Relaxed crystal structures

Pt5SnGe (P4/mmm), relaxed in r2SCAN:
{"group": "P4/mmm", "cell": {"a": 4.015, "c": 7.106}, "sites": [["Pt", "1a", 0, 0, 0], ["Pt", "4i", 0, 0.5, 0.2858], ["Sn", "1c", 0.5, 0.5, 0], ["Ge", "1b", 0, 0, 0.5]]}

Pt5PbGe (P4/mmm), relaxed in r2SCAN:
{"group": "P4/mmm", "cell": {"a": 4.036, "c": 7.253}, "sites": [["Pt", "1a", 0, 0, 0], ["Pt", "4i", 0, 0.5, 0.2937], ["Pb", "1c", 0.5, 0.5, 0], ["Ge", "1b", 0, 0, 0.5]]}

Pt5PbSn (P4/mmm), relaxed in r2SCAN:
{"group": "P4/mmm", "cell": {"a": 4.05, "c": 7.697}, "sites": [["Pt", "1a", 0, 0, 0], ["Pt", "4i", 0, 0.5, 0.2702], ["Pb", "1c", 0.5, 0.5, 0], ["Sn", "1b", 0, 0, 0.5]]}

PdPt4PbGe (P4/mmm), relaxed in r2SCAN:
{"group": "P4/mmm", "cell": {"a": 4.034, "c": 7.22}, "sites": [["Pd", "1a", 0, 0, 0], ["Pt", "4i", 0, 0.5, 0.2931], ["Pb", "1c", 0.5, 0.5, 0], ["Ge", "1b", 0, 0, 0.5]]}

Pt5GaBi (P4/mmm), relaxed in r2SCAN:
{"group": "P4/mmm", "cell": {"a": 4.041, "c": 7.317}, "sites": [["Pt", "1a", 0, 0, 0], ["Pt", "4i", 0, 0.5, 0.2929], ["Bi", "1c", 0.5, 0.5, 0], ["Ga", "1b", 0, 0, 0.5]]}

Pt5TlSb (P4/mmm), relaxed in r2SCAN:
{"group": "P4/mmm", "cell": {"a": 4.054, "c": 7.594}, "sites": [["Pt", "1a", 0, 0, 0], ["Pt", "4i", 0, 0.5, 0.2707], ["Tl", "1c", 0.5, 0.5, 0], ["Sb", "1b", 0, 0, 0.5]]}

Pt5PbGe (P4/nmm), relaxed in r2SCAN:
{"group": "P4/nmm", "origin": 1, "cell": {"a": 4.045, "c": 14.502}, "sites": [["Pt", "2a", 0, 0, 0], ["Pt", "2b", 0, 0, 0.5], ["Pt", "4f", 0, 0, 0.2053], ["Pt", "2c", 0, 0.5, 0.3498], ["Pb", "2c", 0, 0.5, 0.6426], ["Ge", "2c", 0, 0.5, 0.1051]]}

Pt5PbGe (I4mm), relaxed in r2SCAN:
{"group": "I4mm", "cell": {"a": 4.011, "c": 14.84}, "sites": [["Pt", "2a", 0, 0, 0], ["Pb", "2a", 0, 0, 0.5088], ["Ge", "2a", 0, 0, 0.253], ["Pt", "4b", 0, 0.5, 0.1517], ["Pt", "4b", 0, 0.5, 0.3553]]}
